Relaxed structures from a DFT study of Si on Hf's site in HfZrO4 (Pc); polar orthorhombic phase, Hf and Zr in alternate (001) planes

They can include metastable forms, forms that only their symmetry keeps from distorting, and reference structures, such as a clean host or a free molecule. Many lattices were held, and may come from another functional. Learned potentials proposed many of the starting structures, and made any amorphous part.

A supercell with the defect (23 Hf, 96 O, 1 Si and 24 Zr atoms, charge -1, net moment 1 μB), relaxed in HSE06:
144
Lattice="-5.2731 -10.1022 5.0861 -5.25 5.0511 -10.1482 5.2808 -5.0511 -10.1641" pbc="T T T"
Zr -0.136 -1.115 -17.837
O -1.376 -4.851 -16.485
O -1.372 0.209 -16.473
O -0.697 -2.18 -15.961
Hf -2.39 -6.179 -15.202
Hf 0.209 -3.846 -15.243
Hf -2.413 -1.166 -15.233
Si -4.859 -8.345 -15.138
O -3.809 -5.215 -13.954
O -1.178 -4.866 -13.971
O -3.798 -0.173 -13.962
O -1.168 0.177 -13.963
O -4.555 -7.864 -13.55
O -1.921 -7.237 -13.433
O -4.552 -2.864 -13.428
O 0.713 -2.861 -13.443
O -1.918 -2.176 -13.431
Zr -2.757 -8.966 -12.698
Zr -5.433 -6.19 -12.658
Zr -0.145 -6.243 -12.687
Zr 2.49 -3.896 -12.698
Zr -2.779 -3.846 -12.676
Zr -0.136 -1.181 -12.693
Zr -2.783 1.204 -12.669
O 3.716 -5.034 -11.551
O -4.035 -10.272 -11.394
O -1.405 -9.923 -11.411
O -4.058 -5.21 -11.4
O 1.158 -5.2 -11.421
O -1.441 -4.882 -11.414
O -4.035 -0.194 -11.406
O -1.393 0.177 -11.419
O -3.375 -7.881 -10.934
O -0.727 -7.255 -10.873
O -5.965 -7.239 -10.88
O 1.951 -2.858 -10.869
O -3.352 -2.847 -10.869
O -5.98 -2.202 -10.862
O -0.717 -2.205 -10.897
O -3.302 2.127 -10.805
Hf 0.205 -8.914 -10.156
Hf -2.459 -6.237 -10.156
Hf 0.17 -3.875 -10.153
Hf -2.442 -1.165 -10.155
Hf -2.435 -11.283 -10.132
Hf -5.073 -8.925 -10.142
Hf 2.836 -6.197 -10.146
Hf -5.082 -3.866 -10.127
Hf -5.065 1.177 -10.122
O -3.805 -10.269 -8.88
O -1.174 -9.922 -8.892
O 1.384 -5.258 -8.905
O -3.825 -5.232 -8.886
O -6.461 -4.882 -8.877
O -1.208 -4.869 -8.894
O 3.952 -4.89 -8.852
O -3.819 -0.2 -8.878
O -6.449 0.153 -8.875
O -1.18 0.168 -8.906
O -4.536 -7.915 -8.351
O 3.366 -7.274 -8.37
O -7.173 -7.237 -8.357
O -1.921 -7.238 -8.362
O 0.723 -2.87 -8.376
O -1.918 -2.189 -8.369
O -1.904 -12.271 -8.305
O 0.711 -7.933 -8.343
O -4.555 -2.881 -8.336
O -7.19 -2.198 -8.318
O -4.555 2.173 -8.325
Zr 2.5 -3.899 -7.654
Zr -0.121 -11.281 -7.637
Zr -2.767 -8.922 -7.593
Zr 2.498 -8.908 -7.615
Zr -5.408 -6.236 -7.598
Zr -0.149 -6.23 -7.62
Zr -8.061 -3.945 -7.603
Zr -2.773 -3.867 -7.607
Zr -5.416 -1.196 -7.591
Zr -0.145 -1.193 -7.625
Zr -2.788 1.191 -7.617
O -9.096 -5.429 -6.456
O -1.399 0.182 -6.355
O -4.044 -10.281 -6.331
O 1.246 -10.295 -6.331
O -1.401 -9.957 -6.331
O -4.012 -5.244 -6.328
O 1.24 -5.235 -6.343
O -1.394 -4.873 -6.336
O -6.608 -4.82 -6.314
O -4.042 -0.176 -6.328
O -3.342 -7.911 -5.792
O 1.921 -7.906 -5.795
O -0.72 -7.266 -5.812
O -5.98 -7.243 -5.809
O 1.919 -2.859 -5.795
O -3.36 -2.845 -5.812
O -6 -2.186 -5.769
O -0.717 -2.206 -5.831
O -3.328 2.19 -5.774
O -0.619 -12.252 -5.677
O -8.667 -2.861 -5.714
Hf -5.089 -8.919 -5.076
Hf 0.195 -8.925 -5.078
Hf -7.735 -6.203 -5.071
Hf -2.437 -6.223 -5.069
Hf -5.066 -3.878 -5.068
Hf 0.203 -3.858 -5.06
Hf -2.434 -1.174 -5.071
Hf -2.461 -11.29 -5.043
O -3.824 -10.274 -3.827
O -1.194 -9.899 -3.803
O -3.813 -5.223 -3.807
O -6.439 -4.88 -3.8
O -1.176 -4.888 -3.818
O -3.83 -0.195 -3.812
O -1.189 0.186 -3.846
O -9.032 -5.281 -3.735
O -4.555 -7.921 -3.277
O -1.928 -7.227 -3.27
O -4.566 -2.873 -3.261
O 0.709 -2.863 -3.258
O -1.915 -2.22 -3.328
O -1.946 -12.239 -3.227
O -7.161 -7.254 -3.24
Zr -2.795 -8.907 -2.536
Zr -5.419 -6.244 -2.519
Zr -0.153 -6.229 -2.53
Zr -2.775 -3.852 -2.525
Zr -0.152 -1.141 -2.466
O -4.049 -10.283 -1.286
O -1.423 -9.912 -1.251
O -1.42 -4.881 -1.252
O -4.051 -5.231 -1.243
O -3.36 -7.9 -0.729
O -5.98 -7.234 -0.685
O -3.368 -2.84 -0.727
O -0.71 -2.221 -0.706
Hf -2.462 -11.294 -0.004
Hf -5.089 -8.938 -0.003
Hf -2.452 -6.24 0.022
O -3.836 -10.253 1.2
O -3.835 -5.237 1.276
O -4.562 -7.93 1.829
